Relaxed structures from a DFT study of an adlayer of NO on Mo/N-terminated β-Mo2N(001)

They can include metastable forms and reference structures, such as a clean host or a free molecule. Learned potentials proposed many of the starting structures, and made any amorphous part.

A slab (Mo72N39O3), relaxed in rev-vdW-DF2 with the first 72 atoms held:
114
Lattice="12.0037 0 0 -3.0009 9.0027 0 0 0 27.5" pbc="T T F"
Mo 1.511 1.5 6
Mo 7.512 1.5 6
Mo -1.49 4.501 6
Mo 4.511 4.501 6
Mo 1.51 7.502 6
Mo 7.512 7.502 6
N 0.01 0 6.094
N 6.012 0 6.094
N 3.011 3.001 6.094
N 9.013 3.001 6.094
N 0.01 6.002 6.094
N 6.012 6.002 6.094
Mo 4.511 1.5 6.189
Mo 10.513 1.5 6.189
Mo 1.511 4.501 6.189
Mo 7.512 4.501 6.189
Mo -1.49 7.502 6.189
Mo 4.511 7.502 6.189
Mo 3.011 0 7.997
Mo 9.013 0 7.997
Mo 0.01 3.001 7.997
Mo 6.012 3.001 7.997
Mo 3.011 6.002 7.997
Mo 9.013 6.002 7.997
N 1.511 1.5 8.091
N 7.512 1.5 8.091
N -1.49 4.501 8.091
N 4.511 4.501 8.091
N 1.51 7.502 8.091
N 7.512 7.502 8.091
Mo 0.01 0 8.185
Mo 6.012 0 8.185
Mo 3.011 3.001 8.185
Mo 9.013 3.001 8.185
Mo 0.01 6.002 8.185
Mo 6.012 6.002 8.185
Mo 4.511 1.5 9.993
Mo 10.513 1.5 9.993
Mo 1.511 4.501 9.993
Mo 7.512 4.501 9.993
Mo -1.49 7.502 9.993
Mo 4.511 7.502 9.993
N 3.011 0 10.088
N 9.013 0 10.088
N 0.01 3.001 10.088
N 6.012 3.001 10.088
N 3.011 6.002 10.088
N 9.013 6.002 10.088
Mo 1.511 1.5 10.182
Mo 7.512 1.5 10.182
Mo -1.49 4.501 10.182
Mo 4.511 4.501 10.182
Mo 1.51 7.502 10.182
Mo 7.512 7.502 10.182
Mo 0.01 0 11.99
Mo 6.012 0 11.99
Mo 3.011 3.001 11.99
Mo 9.013 3.001 11.99
Mo 0.01 6.002 11.99
Mo 6.012 6.002 11.99
N 4.511 1.5 12.084
N 10.513 1.5 12.084
N 1.511 4.501 12.084
N 7.512 4.501 12.084
N -1.49 7.502 12.084
N 4.511 7.502 12.084
Mo 3.011 0 12.178
Mo 9.013 0 12.178
Mo 0.01 3.001 12.178
Mo 6.012 3.001 12.178
Mo 3.011 6.002 12.178
Mo 9.013 6.002 12.178
N 0.017 0.009 14.035
N 5.988 0.033 14.045
N 3.011 3.026 14.056
N 9.016 2.999 14.07
N 0.021 5.993 14.054
N 6.021 6.017 14.095
Mo 1.498 7.531 14.085
Mo 7.535 7.51 14.085
Mo 1.494 1.478 14.154
Mo 4.501 1.521 14.235
Mo 7.475 1.523 14.2
Mo 10.557 1.54 14.216
Mo 1.428 4.433 14.241
Mo 7.438 4.431 14.205
Mo -1.467 4.486 14.211
Mo 4.537 4.506 14.195
Mo -1.408 7.577 14.19
Mo 4.553 7.564 14.207
Mo 0.013 2.971 16
Mo 2.976 2.965 16.041
Mo 6.055 3.106 16.046
Mo 3.101 6.125 16.044
Mo -0.042 8.942 16.011
Mo 5.964 8.879 16.013
Mo 8.89 3.11 16.117
Mo 5.88 5.916 16.13
Mo -0.119 6.053 16.075
Mo -2.85 8.888 16.096
Mo 3.174 8.95 16.094
Mo 9.055 5.982 16.234
N 1.49 7.519 16.161
N 7.478 7.477 16.161
N 1.504 1.494 16.346
N 7.521 1.531 16.352
N -1.406 4.412 16.358
N 4.376 4.426 16.354
N 8.164 4.549 17.375
N -2.145 7.508 17.391
N 3.836 7.489 17.37
O 5.223 7.449 17.546
O -0.746 7.485 17.537
O 6.778 4.547 17.554

A slab (Mo72N42O6), relaxed in rev-vdW-DF2 with the first 72 atoms held:
120
Lattice="12.0037 0 0 -3.0009 9.0027 0 0 0 27.5" pbc="T T F"
Mo 1.511 1.5 6
Mo 7.512 1.5 6
Mo -1.49 4.501 6
Mo 4.511 4.501 6
Mo 1.51 7.502 6
Mo 7.512 7.502 6
N 0.01 0 6.094
N 6.012 0 6.094
N 3.011 3.001 6.094
N 9.013 3.001 6.094
N 0.01 6.002 6.094
N 6.012 6.002 6.094
Mo 4.511 1.5 6.189
Mo 10.513 1.5 6.189
Mo 1.511 4.501 6.189
Mo 7.512 4.501 6.189
Mo -1.49 7.502 6.189
Mo 4.511 7.502 6.189
Mo 3.011 0 7.997
Mo 9.013 0 7.997
Mo 0.01 3.001 7.997
Mo 6.012 3.001 7.997
Mo 3.011 6.002 7.997
Mo 9.013 6.002 7.997
N 1.511 1.5 8.091
N 7.512 1.5 8.091
N -1.49 4.501 8.091
N 4.511 4.501 8.091
N 1.51 7.502 8.091
N 7.512 7.502 8.091
Mo 0.01 0 8.185
Mo 6.012 0 8.185
Mo 3.011 3.001 8.185
Mo 9.013 3.001 8.185
Mo 0.01 6.002 8.185
Mo 6.012 6.002 8.185
Mo 4.511 1.5 9.993
Mo 10.513 1.5 9.993
Mo 1.511 4.501 9.993
Mo 7.512 4.501 9.993
Mo -1.49 7.502 9.993
Mo 4.511 7.502 9.993
N 3.011 0 10.088
N 9.013 0 10.088
N 0.01 3.001 10.088
N 6.012 3.001 10.088
N 3.011 6.002 10.088
N 9.013 6.002 10.088
Mo 1.511 1.5 10.182
Mo 7.512 1.5 10.182
Mo -1.49 4.501 10.182
Mo 4.511 4.501 10.182
Mo 1.51 7.502 10.182
Mo 7.512 7.502 10.182
Mo 0.01 0 11.99
Mo 6.012 0 11.99
Mo 3.011 3.001 11.99
Mo 9.013 3.001 11.99
Mo 0.01 6.002 11.99
Mo 6.012 6.002 11.99
N 4.511 1.5 12.084
N 10.513 1.5 12.084
N 1.511 4.501 12.084
N 7.512 4.501 12.084
N -1.49 7.502 12.084
N 4.511 7.502 12.084
Mo 3.011 0 12.178
Mo 9.013 0 12.178
Mo 0.01 3.001 12.178
Mo 6.012 3.001 12.178
Mo 3.011 6.002 12.178
Mo 9.013 6.002 12.178
N 9.017 3.026 14.047
N 6.044 0.004 14.101
N 11.981 0.011 14.12
Mo 10.523 1.547 14.134
N 2.999 2.975 14.052
Mo 4.515 4.448 14.114
N 0.021 6.019 14.085
N 6.025 5.997 14.085
Mo 1.485 1.51 14.238
Mo 4.534 1.501 14.218
Mo 7.533 1.517 14.199
Mo -1.504 4.543 14.222
Mo 1.475 4.458 14.186
Mo 7.489 4.468 14.178
Mo 1.527 7.531 14.188
Mo 4.53 7.456 14.173
Mo -1.426 7.563 14.18
Mo 7.479 7.535 14.317
Mo 6.246 0.028 16.143
Mo 6.15 3.063 16.097
Mo 2.971 5.944 16.071
Mo 5.957 5.913 16.121
Mo 0.188 6.066 16.132
N 10.509 1.927 16.17
Mo 2.771 3.094 16.171
Mo 0.117 3.215 16.163
Mo 8.896 3.304 16.178
N 4.44 4.378 16.19
Mo 8.957 5.99 16.246
Mo -0.159 8.833 16.161
N 1.329 1.403 16.344
N 4.101 1.459 16.275
N 7.696 1.633 16.316
N -1.382 4.659 16.334
N 1.62 7.643 16.267
Mo 9.089 8.715 16.254
Mo 5.859 8.847 16.262
N 7.362 7.385 16.431
O 10.459 0.899 17.166
O 5.132 1.522 17.295
N 1.492 3.968 17.442
N 8.086 4.595 17.445
N 4.513 7.997 17.365
O 4.45 6.627 17.537
N -2.128 7.397 17.459
O 6.705 4.547 17.632
O 1.556 5.36 17.627
O -0.741 7.402 17.626

A slab (Mo72N42O6), relaxed in rev-vdW-DF2 with the first 72 atoms held:
120
Lattice="12.0037 0 0 -3.0009 9.0027 0 0 0 27.5" pbc="T T F"
Mo 1.511 1.5 6
Mo 7.512 1.5 6
Mo -1.49 4.501 6
Mo 4.511 4.501 6
Mo 1.51 7.502 6
Mo 7.512 7.502 6
N 0.01 0 6.094
N 6.012 0 6.094
N 3.011 3.001 6.094
N 9.013 3.001 6.094
N 0.01 6.002 6.094
N 6.012 6.002 6.094
Mo 4.511 1.5 6.189
Mo 10.513 1.5 6.189
Mo 1.511 4.501 6.189
Mo 7.512 4.501 6.189
Mo -1.49 7.502 6.189
Mo 4.511 7.502 6.189
Mo 3.011 0 7.997
Mo 9.013 0 7.997
Mo 0.01 3.001 7.997
Mo 6.012 3.001 7.997
Mo 3.011 6.002 7.997
Mo 9.013 6.002 7.997
N 1.511 1.5 8.091
N 7.512 1.5 8.091
N -1.49 4.501 8.091
N 4.511 4.501 8.091
N 1.51 7.502 8.091
N 7.512 7.502 8.091
Mo 0.01 0 8.185
Mo 6.012 0 8.185
Mo 3.011 3.001 8.185
Mo 9.013 3.001 8.185
Mo 0.01 6.002 8.185
Mo 6.012 6.002 8.185
Mo 4.511 1.5 9.993
Mo 10.513 1.5 9.993
Mo 1.511 4.501 9.993
Mo 7.512 4.501 9.993
Mo -1.49 7.502 9.993
Mo 4.511 7.502 9.993
N 3.011 0 10.088
N 9.013 0 10.088
N 0.01 3.001 10.088
N 6.012 3.001 10.088
N 3.011 6.002 10.088
N 9.013 6.002 10.088
Mo 1.511 1.5 10.182
Mo 7.512 1.5 10.182
Mo -1.49 4.501 10.182
Mo 4.511 4.501 10.182
Mo 1.51 7.502 10.182
Mo 7.512 7.502 10.182
Mo 0.01 0 11.99
Mo 6.012 0 11.99
Mo 3.011 3.001 11.99
Mo 9.013 3.001 11.99
Mo 0.01 6.002 11.99
Mo 6.012 6.002 11.99
N 4.511 1.5 12.084
N 10.513 1.5 12.084
N 1.511 4.501 12.084
N 7.512 4.501 12.084
N -1.49 7.502 12.084
N 4.511 7.502 12.084
Mo 3.011 0 12.179
Mo 9.013 0 12.179
Mo 0.01 3.001 12.179
Mo 6.012 3.001 12.179
Mo 3.011 6.002 12.179
Mo 9.013 6.002 12.179
N 6.031 0.007 14.098
N 3.012 2.977 14.06
N 9.051 2.99 14.061
N 0.029 5.998 14.089
N 6.019 5.994 14.098
Mo 1.529 7.522 14.062
N -2.964 8.979 14.051
Mo 1.48 1.52 14.203
Mo 7.541 1.51 14.233
Mo 10.588 1.489 14.201
Mo 4.605 1.566 14.192
Mo 1.492 4.477 14.2
Mo 4.538 4.453 14.211
Mo 7.529 4.501 14.189
Mo -1.439 7.507 14.15
Mo 4.528 7.482 14.167
Mo 7.487 7.514 14.196
Mo -1.482 4.52 14.262
Mo 6.25 0.066 16.135
Mo 6.143 3.067 16.13
Mo 5.838 5.871 16.134
Mo 2.936 5.979 16.063
Mo -0.021 6.064 16.143
N 1.589 7.608 16.121
Mo -0.171 8.842 16.146
Mo 9.01 8.766 16.064
N 10.463 1.926 16.241
Mo 2.765 3.119 16.182
Mo 0.128 3.162 16.176
Mo 8.879 3.319 16.224
Mo 8.972 6.008 16.153
Mo 5.872 8.828 16.235
N 1.342 1.387 16.298
N 4.127 1.462 16.267
N 7.708 1.643 16.343
N 4.41 4.359 16.309
N 7.377 7.36 16.289
N -1.418 4.598 16.403
O 10.45 0.874 17.216
O 5.13 1.535 17.31
N 1.48 4.018 17.4
N -0.886 7.519 17.421
N 4.504 8.036 17.373
N 8.106 4.641 17.462
O 1.511 5.409 17.6
O 4.403 6.674 17.558
O -2.272 7.47 17.603
O 6.731 4.6 17.655

A slab (Mo72N42O6), relaxed in rev-vdW-DF2 with the first 72 atoms held:
120
Lattice="12.0037 0 0 -3.0009 9.0027 0 0 0 27.5" pbc="T T F"
Mo 1.511 1.5 6
Mo 7.512 1.5 6
Mo -1.49 4.501 6
Mo 4.511 4.501 6
Mo 1.51 7.502 6
Mo 7.512 7.502 6
N 0.01 0 6.094
N 6.012 0 6.094
N 3.011 3.001 6.094
N 9.013 3.001 6.094
N 0.01 6.002 6.094
N 6.012 6.002 6.094
Mo 4.511 1.5 6.189
Mo 10.513 1.5 6.189
Mo 1.511 4.501 6.189
Mo 7.512 4.501 6.189
Mo -1.49 7.502 6.189
Mo 4.511 7.502 6.189
Mo 3.011 0 7.997
Mo 9.013 0 7.997
Mo 0.01 3.001 7.997
Mo 6.012 3.001 7.997
Mo 3.011 6.002 7.997
Mo 9.013 6.002 7.997
N 1.511 1.5 8.091
N 7.512 1.5 8.091
N -1.49 4.501 8.091
N 4.511 4.501 8.091
N 1.51 7.502 8.091
N 7.512 7.502 8.091
Mo 0.01 0 8.185
Mo 6.012 0 8.185
Mo 3.011 3.001 8.185
Mo 9.013 3.001 8.185
Mo 0.01 6.002 8.185
Mo 6.012 6.002 8.185
Mo 4.511 1.5 9.993
Mo 10.513 1.5 9.993
Mo 1.511 4.501 9.993
Mo 7.512 4.501 9.993
Mo -1.49 7.502 9.993
Mo 4.511 7.502 9.993
N 3.011 0 10.088
N 9.013 0 10.088
N 0.01 3.001 10.088
N 6.012 3.001 10.088
N 3.011 6.002 10.088
N 9.013 6.002 10.088
Mo 1.511 1.5 10.182
Mo 7.512 1.5 10.182
Mo -1.49 4.501 10.182
Mo 4.511 4.501 10.182
Mo 1.51 7.502 10.182
Mo 7.512 7.502 10.182
Mo 0.01 0 11.99
Mo 6.012 0 11.99
Mo 3.011 3.001 11.99
Mo 9.013 3.001 11.99
Mo 0.01 6.002 11.99
Mo 6.012 6.002 11.99
N 4.511 1.5 12.084
N 10.513 1.5 12.084
N 1.511 4.501 12.084
N 7.512 4.501 12.084
N -1.49 7.502 12.084
N 4.511 7.502 12.084
Mo 3.011 0 12.178
Mo 9.013 0 12.178
Mo 0.01 3.001 12.178
Mo 6.012 3.001 12.178
Mo 3.011 6.002 12.178
Mo 9.013 6.002 12.178
N 6.037 0.005 14.1
Mo 10.571 1.547 14.135
N 2.996 2.979 14.055
N 9.047 2.997 14.107
N 0.013 6.012 14.081
N 6.023 5.989 14.084
Mo 1.529 7.533 14.142
N -2.992 8.995 14.056
Mo 1.468 1.52 14.234
Mo 4.556 1.541 14.195
Mo 7.508 1.529 14.218
Mo 1.508 4.495 14.185
Mo 4.519 4.458 14.174
Mo 7.505 4.496 14.173
Mo 4.548 7.489 14.174
Mo 7.526 7.484 14.226
Mo -1.417 7.588 14.198
Mo -1.477 4.509 14.299
Mo 6.15 3.069 16.117
Mo 5.882 5.898 16.125
Mo 0.135 6.018 16.12
Mo 2.991 5.983 16.09
Mo 5.851 8.845 16.138
Mo 6.246 0.04 16.163
N 10.501 1.112 16.163
N 4.099 1.48 16.233
Mo 2.76 3.122 16.172
Mo 8.927 6.001 16.243
N 1.596 7.619 16.218
Mo -2.892 8.738 16.189
Mo -0.15 8.843 16.18
N 7.712 1.637 16.324
Mo 0.091 3.202 16.257
Mo 8.893 3.323 16.255
N 4.427 4.364 16.265
N 7.351 7.41 16.337
N 1.359 1.406 16.351
N -1.405 4.67 16.405
O 10.522 2.137 17.173
O 5.106 1.526 17.282
N 1.473 3.995 17.439
N -2.152 7.395 17.438
N 4.503 8.058 17.383
N 8.064 4.6 17.476
O 1.534 5.381 17.616
O 4.442 6.674 17.561
O -0.751 7.401 17.593
O 6.692 4.553 17.65

A slab (Mo72N42O6), relaxed in rev-vdW-DF2 with the first 72 atoms held:
120
Lattice="12.0037 0 0 -3.0009 9.0027 0 0 0 27.5" pbc="T T F"
Mo 1.511 1.5 6
Mo 7.512 1.5 6
Mo -1.49 4.501 6
Mo 4.511 4.501 6
Mo 1.51 7.502 6
Mo 7.512 7.502 6
N 0.01 0 6.094
N 6.012 0 6.094
N 3.011 3.001 6.094
N 9.013 3.001 6.094
N 0.01 6.002 6.094
N 6.012 6.002 6.094
Mo 4.511 1.5 6.189
Mo 10.513 1.5 6.189
Mo 1.511 4.501 6.189
Mo 7.512 4.501 6.189
Mo -1.49 7.502 6.189
Mo 4.511 7.502 6.189
Mo 3.011 0 7.997
Mo 9.013 0 7.997
Mo 0.01 3.001 7.997
Mo 6.012 3.001 7.997
Mo 3.011 6.002 7.997
Mo 9.013 6.002 7.997
N 1.511 1.5 8.091
N 7.512 1.5 8.091
N -1.49 4.501 8.091
N 4.511 4.501 8.091
N 1.51 7.502 8.091
N 7.512 7.502 8.091
Mo 0.01 0 8.185
Mo 6.012 0 8.185
Mo 3.011 3.001 8.185
Mo 9.013 3.001 8.185
Mo 0.01 6.002 8.185
Mo 6.012 6.002 8.185
Mo 4.511 1.5 9.993
Mo 10.513 1.5 9.993
Mo 1.511 4.501 9.993
Mo 7.512 4.501 9.993
Mo -1.49 7.502 9.993
Mo 4.511 7.502 9.993
N 3.011 0 10.088
N 9.013 0 10.088
N 0.01 3.001 10.088
N 6.012 3.001 10.088
N 3.011 6.002 10.088
N 9.013 6.002 10.088
Mo 1.511 1.5 10.182
Mo 7.512 1.5 10.182
Mo -1.49 4.501 10.182
Mo 4.511 4.501 10.182
Mo 1.51 7.502 10.182
Mo 7.512 7.502 10.182
Mo 0.01 0 11.99
Mo 6.012 0 11.99
Mo 3.011 3.001 11.99
Mo 9.013 3.001 11.99
Mo 0.01 6.002 11.99
Mo 6.012 6.002 11.99
N 4.511 1.5 12.084
N 10.513 1.5 12.084
N 1.511 4.501 12.084
N 7.512 4.501 12.084
N -1.49 7.502 12.084
N 4.511 7.502 12.084
Mo 3.011 0 12.179
Mo 9.013 0 12.179
Mo 0.01 3.001 12.179
Mo 6.012 3.001 12.179
Mo 3.011 6.002 12.179
Mo 9.013 6.002 12.179
N 2.993 2.99 14.048
N 8.97 3.027 14.048
N 6.015 0.025 14.122
N 11.978 0.028 14.069
Mo 4.5 4.471 14.117
N 0.016 6.016 14.092
N 5.995 6.008 14.08
Mo 4.427 1.437 14.158
Mo 1.468 1.512 14.245
Mo 10.456 1.555 14.209
Mo -1.461 4.5 14.16
Mo 1.501 4.476 14.181
Mo 7.459 4.501 14.152
Mo -1.446 7.549 14.205
Mo 1.507 7.531 14.241
Mo 4.538 7.502 14.187
Mo 7.502 7.51 14.236
Mo 7.505 1.5 14.256
Mo 9.006 3.246 16.06
Mo 6.043 5.916 16.131
Mo 3.045 5.974 16.118
Mo 9.017 6.017 16.112
Mo 0.216 6.077 16.14
N 4.096 1.48 16.195
Mo 2.756 3.105 16.164
Mo 0.104 3.208 16.214
N 4.441 4.388 16.2
Mo -2.872 8.722 16.221
Mo -0.142 8.841 16.186
Mo 3.288 8.945 16.228
Mo 5.881 8.86 16.185
N 10.552 1.101 16.26
N 7.719 1.633 16.35
Mo 6.208 3.139 16.256
N -1.387 4.667 16.252
N 1.628 7.647 16.332
N 1.359 1.398 16.359
N 7.417 7.42 16.366
O 5.153 1.537 17.191
O 10.552 2.154 17.236
N 1.483 3.974 17.439
N 6.93 4.498 17.444
N 4.537 7.984 17.4
N -2.137 7.368 17.452
O 8.314 4.568 17.593
O 1.566 5.354 17.632
O 4.492 6.605 17.596
O -0.741 7.381 17.622

A slab (Mo72N47O11), relaxed in rev-vdW-DF2 with the first 72 atoms held:
130
Lattice="12.0037 0 0 -3.0009 9.0027 0 0 0 27.5" pbc="T T F"
Mo 1.511 1.5 6
Mo 7.512 1.5 6
Mo -1.49 4.501 6
Mo 4.511 4.501 6
Mo 1.51 7.502 6
Mo 7.512 7.502 6
N 0.01 0 6.094
N 6.012 0 6.094
N 3.011 3.001 6.094
N 9.013 3.001 6.094
N 0.01 6.002 6.094
N 6.012 6.002 6.094
Mo 4.511 1.5 6.189
Mo 10.513 1.5 6.189
Mo 1.511 4.501 6.189
Mo 7.512 4.501 6.189
Mo -1.49 7.502 6.189
Mo 4.511 7.502 6.189
Mo 3.011 0 7.997
Mo 9.013 0 7.997
Mo 0.01 3.001 7.997
Mo 6.012 3.001 7.997
Mo 3.011 6.002 7.997
Mo 9.013 6.002 7.997
N 1.511 1.5 8.091
N 7.512 1.5 8.091
N -1.49 4.501 8.091
N 4.511 4.501 8.091
N 1.51 7.502 8.091
N 7.512 7.502 8.091
Mo 0.01 0 8.185
Mo 6.012 0 8.185
Mo 3.011 3.001 8.185
Mo 9.013 3.001 8.185
Mo 0.01 6.002 8.185
Mo 6.012 6.002 8.185
Mo 4.511 1.5 9.993
Mo 10.513 1.5 9.993
Mo 1.511 4.501 9.993
Mo 7.512 4.501 9.993
Mo -1.49 7.502 9.993
Mo 4.511 7.502 9.993
N 3.011 0 10.088
N 9.013 0 10.088
N 0.01 3.001 10.088
N 6.012 3.001 10.088
N 3.011 6.002 10.088
N 9.013 6.002 10.088
Mo 1.511 1.5 10.182
Mo 7.512 1.5 10.182
Mo -1.49 4.501 10.182
Mo 4.511 4.501 10.182
Mo 1.51 7.502 10.182
Mo 7.512 7.502 10.182
Mo 0.01 0 11.99
Mo 6.012 0 11.99
Mo 3.011 3.001 11.99
Mo 9.013 3.001 11.99
Mo 0.01 6.002 11.99
Mo 6.012 6.002 11.99
N 4.511 1.5 12.084
N 10.513 1.5 12.084
N 1.511 4.501 12.084
N 7.512 4.501 12.084
N -1.49 7.502 12.084
N 4.511 7.502 12.084
Mo 3.011 0 12.178
Mo 9.013 0 12.178
Mo 0.01 3.001 12.178
Mo 6.012 3.001 12.178
Mo 3.011 6.002 12.178
Mo 9.013 6.002 12.178
Mo 1.514 7.5 13.889
Mo 7.463 1.562 13.988
Mo -1.471 4.454 13.972
Mo 4.531 4.482 13.96
Mo 7.5 7.522 13.976
N -2.939 8.949 14.019
Mo 1.494 1.554 14.085
Mo 4.592 1.567 14.121
N 9.026 2.981 14.114
N 0.036 5.985 14.092
N 6.008 6.024 14.081
N 3.01 8.993 14.123
Mo 10.63 1.53 14.223
N 3.04 2.995 14.174
Mo 1.503 4.468 14.17
Mo 7.466 4.504 14.2
Mo -1.458 7.425 14.165
Mo 4.516 7.538 14.198
N 1.462 7.431 15.935
Mo 0.129 0.119 16.007
Mo -0.029 2.992 16.018
Mo 5.981 3.077 15.982
N 10.461 4.468 16.043
N 4.498 4.573 16.003
N 7.544 7.578 16.015
N 7.371 1.516 16.062
N 1.614 1.598 16.149
Mo 3.11 6.131 16.088
N 4.409 1.158 16.181
Mo 9.15 6.165 16.159
Mo 5.883 8.909 16.212
N 10.048 1.655 16.31
Mo 0.138 5.757 16.325
Mo 6.157 5.885 16.299
Mo -0.13 8.791 16.253
Mo 8.659 3.247 16.426
Mo 3.012 8.882 16.498
Mo 2.645 3.417 16.599
O 4.342 2.251 17.112
O 11.141 1.556 17.321
N 3.239 6.305 17.93
N 9.262 6.418 17.972
N -0.427 8.648 18.049
N 5.708 8.664 18.016
N 0.188 5.691 18.14
N 6.235 5.675 18.103
N 8.393 3.387 18.209
N 5.885 0.014 18.279
N 2.251 3.558 18.345
O 3.333 6.324 19.098
O 9.291 6.577 19.136
O 5.658 8.527 19.182
O -0.616 8.605 19.211
O 6.253 5.545 19.277
O 0.184 5.678 19.32
O 8.229 3.435 19.377
O 5.755 0.107 19.452
O 2.025 3.572 19.502

A slab (Mo72N47O11), relaxed in rev-vdW-DF2 with the first 72 atoms held:
130
Lattice="12.0037 0 0 -3.0009 9.0027 0 0 0 27.5" pbc="T T F"
Mo 1.511 1.5 6
Mo 7.512 1.5 6
Mo -1.49 4.501 6
Mo 4.511 4.501 6
Mo 1.51 7.502 6
Mo 7.512 7.502 6
N 0.01 0 6.094
N 6.012 0 6.094
N 3.011 3.001 6.094
N 9.013 3.001 6.094
N 0.01 6.002 6.094
N 6.012 6.002 6.094
Mo 4.511 1.5 6.189
Mo 10.513 1.5 6.189
Mo 1.511 4.501 6.189
Mo 7.512 4.501 6.189
Mo -1.49 7.502 6.189
Mo 4.511 7.502 6.189
Mo 3.011 0 7.997
Mo 9.013 0 7.997
Mo 0.01 3.001 7.997
Mo 6.012 3.001 7.997
Mo 3.011 6.002 7.997
Mo 9.013 6.002 7.997
N 1.511 1.5 8.091
N 7.512 1.5 8.091
N -1.49 4.501 8.091
N 4.511 4.501 8.091
N 1.51 7.502 8.091
N 7.512 7.502 8.091
Mo 0.01 0 8.185
Mo 6.012 0 8.185
Mo 3.011 3.001 8.185
Mo 9.013 3.001 8.185
Mo 0.01 6.002 8.185
Mo 6.012 6.002 8.185
Mo 4.511 1.5 9.993
Mo 10.513 1.5 9.993
Mo 1.511 4.501 9.993
Mo 7.512 4.501 9.993
Mo -1.49 7.502 9.993
Mo 4.511 7.502 9.993
N 3.011 0 10.088
N 9.013 0 10.088
N 0.01 3.001 10.088
N 6.012 3.001 10.088
N 3.011 6.002 10.088
N 9.013 6.002 10.088
Mo 1.511 1.5 10.182
Mo 7.512 1.5 10.182
Mo -1.49 4.501 10.182
Mo 4.511 4.501 10.182
Mo 1.51 7.502 10.182
Mo 7.512 7.502 10.182
Mo 0.01 0 11.99
Mo 6.012 0 11.99
Mo 3.011 3.001 11.99
Mo 9.013 3.001 11.99
Mo 0.01 6.002 11.99
Mo 6.012 6.002 11.99
N 4.511 1.5 12.084
N 10.513 1.5 12.084
N 1.511 4.501 12.084
N 7.512 4.501 12.084
N -1.49 7.502 12.084
N 4.511 7.502 12.084
Mo 3.011 0 12.178
Mo 9.013 0 12.178
Mo 0.01 3.001 12.178
Mo 6.012 3.001 12.178
Mo 3.011 6.002 12.178
Mo 9.013 6.002 12.178
Mo 4.532 4.481 13.943
Mo 1.524 7.489 13.873
Mo 7.535 7.487 13.911
Mo 7.468 1.546 13.978
Mo 1.486 1.56 14.014
Mo -1.483 4.477 14.008
Mo 4.593 1.582 14.104
N 9.009 2.992 14.115
N 0.027 6.009 14.069
N 6.001 6.027 14.076
N 3.006 8.996 14.118
Mo 10.605 1.559 14.159
N 3.032 2.989 14.161
Mo 1.498 4.465 14.179
Mo 7.52 4.55 14.214
Mo -1.545 7.416 14.229
Mo 4.511 7.527 14.204
N -2.98 8.996 14.171
Mo 9.062 6.065 15.946
N 1.494 7.412 15.91
N 7.518 7.484 15.946
N 7.392 1.487 16.044
Mo -0.004 3.024 15.995
Mo 5.959 3.042 15.965
N 4.48 4.527 15.98
N 1.58 1.555 16.094
N 10.41 4.46 16.087
Mo 3.096 6.093 16.087
N 4.497 1.211 16.182
Mo -0.032 8.816 16.192
Mo 5.933 8.88 16.185
N 10.064 1.655 16.258
Mo 0.086 5.781 16.27
Mo 6.102 5.862 16.292
Mo 8.63 3.209 16.414
Mo -2.828 8.903 16.398
Mo 3.058 8.868 16.472
Mo 2.65 3.356 16.563
O 4.393 2.247 17.178
O 11.123 1.628 17.267
N 9.268 7.768 17.788
N 3.202 6.219 17.932
N -0.136 8.713 18.004
N 5.81 8.665 17.995
N 0.082 5.735 18.095
N 6.214 5.662 18.099
O 9.092 6.546 18.064
N 8.367 3.381 18.201
N 2.168 3.505 18.288
N 2.989 8.978 18.26
O 3.276 6.235 19.101
O 5.797 8.553 19.163
O -0.212 8.678 19.175
O 6.255 5.542 19.271
O 0.041 5.719 19.271
O 5.91 0.069 19.436
O 1.878 3.53 19.432
O 8.2 3.463 19.365
